Relaxed point defects in TiNbC2 (R-3m)

Each is one defect in a periodic cell, named by the atoms that it adds and removes. Nearby atoms may have rearranged, and its site needn't be the most stable one. Unless it was free, the lattice is the bulk crystal's, which may come from another functional.

Ga in place of one Ti atom (C30GaNb15Ti14), relaxed in r2SCAN:
60
Lattice="4.6795 -6.304 -5.0814 3.1197 -7.2046 5.0814 -7.7992 -0.9006 -5.0814" pbc="T T T"
Nb -1.565 -8.101 -7.623
Nb -3.118 -5.405 -7.62
C -1.558 -9.907 -6.327
C -3.12 -7.205 -6.324
C 0.001 -7.207 -6.325
C -4.682 -4.501 -6.326
Ti 1.559 -11.704 -5.078
Ti 0.003 -9.005 -5.088
Ti -4.676 -6.307 -5.082
Ti -1.561 -6.304 -5.079
Ti 1.559 -6.303 -5.08
Ti -6.239 -3.599 -5.08
Ti -3.118 -3.603 -5.088
C 1.573 -13.499 -3.826
C 0.005 -10.813 -3.846
C 3.121 -10.808 -3.839
C -1.558 -8.106 -3.84
C 1.563 -8.105 -3.84
C 4.677 -8.12 -3.824
C -3.121 -5.404 -3.84
C 0.002 -5.405 -3.836
C 3.11 -5.399 -3.823
C -4.688 -2.697 -3.849
C -1.561 -2.701 -3.84
Nb -1.544 -9.915 -2.558
Nb -4.678 -4.488 -2.558
Nb -3.134 -1.808 -2.559
Nb 3.134 -12.601 -2.523
Nb 1.564 -9.908 -2.542
Nb 4.678 -9.921 -2.524
Nb -3.118 -7.204 -2.54
Nb 0 -7.205 -2.541
Nb 3.118 -7.205 -2.541
Nb -1.564 -4.501 -2.54
Nb 1.544 -4.494 -2.523
C -3.11 -9.01 -1.259
C -4.677 -6.289 -1.258
C -1.573 -0.91 -1.256
C 1.561 -11.708 -1.241
C 4.688 -11.712 -1.232
C -0.002 -9.004 -1.246
C 3.121 -9.006 -1.241
C -1.563 -6.304 -1.241
C 1.558 -6.304 -1.242
C -3.121 -3.601 -1.243
C -0.005 -3.596 -1.236
Ti 3.118 -10.806 0.007
Ti 6.239 -10.81 -0.001
Ti -1.559 -8.106 -0.001
Ti 1.561 -8.105 -0.003
Ti 4.676 -8.102 0
Ti -0.003 -5.404 0.007
Ti -1.559 -2.706 -0.003
Ga 0 0 0
C 4.682 -9.908 1.245
C -0.001 -7.203 1.243
C 3.12 -7.204 1.242
C 1.558 -4.502 1.245
Nb 3.118 -9.004 2.538
Nb 1.565 -6.308 2.542

Ga in place of one Nb atom (C30GaNb14Ti15), relaxed in r2SCAN:
60
Lattice="4.6795 -6.304 -5.0814 3.1197 -7.2046 5.0814 -7.7992 -0.9006 -5.0814" pbc="T T T"
Nb -1.562 -8.104 -7.622
Nb -3.117 -5.404 -7.622
C -1.557 -9.907 -6.322
C -3.119 -7.204 -6.313
C 0.002 -7.206 -6.324
C -4.679 -4.5 -6.323
Ti -3.122 -8.995 -5.07
Ti 0.018 -9.017 -5.103
Ti -4.667 -6.312 -5.067
Ti -1.566 -6.306 -5.071
Ti 1.56 -6.304 -5.081
Ti -3.123 -3.586 -5.101
C 1.559 -13.509 -3.849
C -0.003 -10.806 -3.841
C 3.122 -10.809 -3.838
C -1.555 -8.106 -3.837
C 1.559 -8.104 -3.842
C 4.682 -8.106 -3.84
C -3.116 -5.397 -3.837
C -0.003 -5.404 -3.841
C 3.118 -5.402 -3.838
C -4.68 -2.704 -3.84
C -1.56 -2.701 -3.839
Nb -3.112 -1.803 -2.553
Nb 3.12 -12.611 -2.545
Nb -1.57 -9.884 -2.539
Nb 1.557 -9.904 -2.55
Nb 4.683 -9.909 -2.532
Ga -3.12 -7.205 -2.541
Nb -0.021 -7.204 -2.544
Nb 3.119 -7.202 -2.537
Nb -4.669 -4.526 -2.543
Nb -1.572 -4.516 -2.537
Nb 1.552 -4.501 -2.528
C 1.557 -11.706 -1.242
C 4.681 -11.708 -1.24
C -3.123 -9.012 -1.245
C -0.006 -9.003 -1.243
C 3.117 -9.004 -1.243
C -4.684 -6.303 -1.245
C -1.555 -6.299 -1.245
C 1.559 -6.304 -1.241
C -3.118 -3.607 -1.242
C 0 -3.603 -1.243
C -1.557 -0.9 -1.241
Ti 3.112 -10.806 0.005
Ti 6.221 -10.795 0.021
Ti -4.673 -8.103 -0.011
Ti -1.572 -8.097 -0.014
Ti 1.541 -8.109 -0.02
Ti -3.117 -5.414 -0.011
Ti 0.019 -5.399 0.02
Ti -1.552 -2.703 -0.005
Ti 1.563 -2.718 0.02
C 4.678 -9.902 1.242
C 0.001 -7.205 1.241
C 3.115 -7.21 1.245
C 1.565 -4.506 1.243
Nb 3.132 -8.993 2.537
Nb 1.581 -6.305 2.544

Ga in place of one C atom (C29GaNb15Ti15), relaxed in r2SCAN:
60
Lattice="4.6795 -6.304 -5.0814 3.1197 -7.2046 5.0814 -7.7992 -0.9006 -5.0814" pbc="T T T"
Nb -1.46 -8.159 -7.725
Nb -3.116 -5.291 -7.728
C -1.561 -9.919 -6.324
C 0.012 -7.197 -6.327
C -4.685 -4.494 -6.317
Ga -3.12 -7.203 -6.197
Ti -0.004 -9.003 -5.083
Ti 1.585 -6.299 -5.109
Ti -3.118 -3.605 -5.079
Ti -1.382 -6.204 -4.982
C 1.566 -13.506 -3.858
C 0.002 -10.784 -3.865
C 1.541 -8.117 -3.865
C 4.677 -8.108 -3.854
C 3.121 -5.403 -3.853
C -4.654 -2.709 -3.865
C 3.118 -10.809 -3.843
C -1.555 -8.108 -3.84
C -3.116 -5.397 -3.838
C 0.034 -5.383 -3.813
C -1.56 -2.702 -3.837
Nb 3.023 -7.266 -2.643
Nb -3.119 -7.205 -2.57
Nb 3.122 -12.612 -2.545
Nb -1.557 -9.898 -2.519
Nb 1.572 -9.915 -2.527
Nb 4.676 -9.905 -2.542
Nb -0.01 -7.21 -2.514
Nb -4.67 -4.505 -2.522
Nb -1.571 -4.492 -2.524
Nb 1.564 -4.505 -2.53
Nb -3.111 -1.793 -2.539
C -3.122 -8.999 -1.25
C -4.675 -6.308 -1.253
C 1.574 -11.704 -1.241
C 4.683 -11.711 -1.25
C 0.001 -9.006 -1.239
C 3.114 -9.016 -1.234
C -1.566 -6.305 -1.245
C 1.546 -6.304 -1.232
C -3.12 -3.602 -1.242
C -0.008 -3.599 -1.243
C -1.559 -0.901 -1.245
Ti 3.114 -10.803 -0.011
Ti 6.243 -10.828 -0.022
Ti -4.677 -8.103 -0.009
Ti -1.554 -8.093 -0.011
Ti 1.559 -8.102 0
Ti -3.104 -5.406 -0.016
Ti -0.027 -5.407 -0.001
Ti -1.555 -2.714 -0.018
Ti 1.54 -2.688 -0.019
Ti 4.68 -8.306 0.1
Ti 2.941 -5.303 0.098
C -0.001 -7.207 1.24
C 3.113 -7.209 1.244
C 4.679 -9.948 1.265
C 1.518 -4.483 1.262
Nb 3.101 -9.001 2.55
Nb 1.555 -6.315 2.542
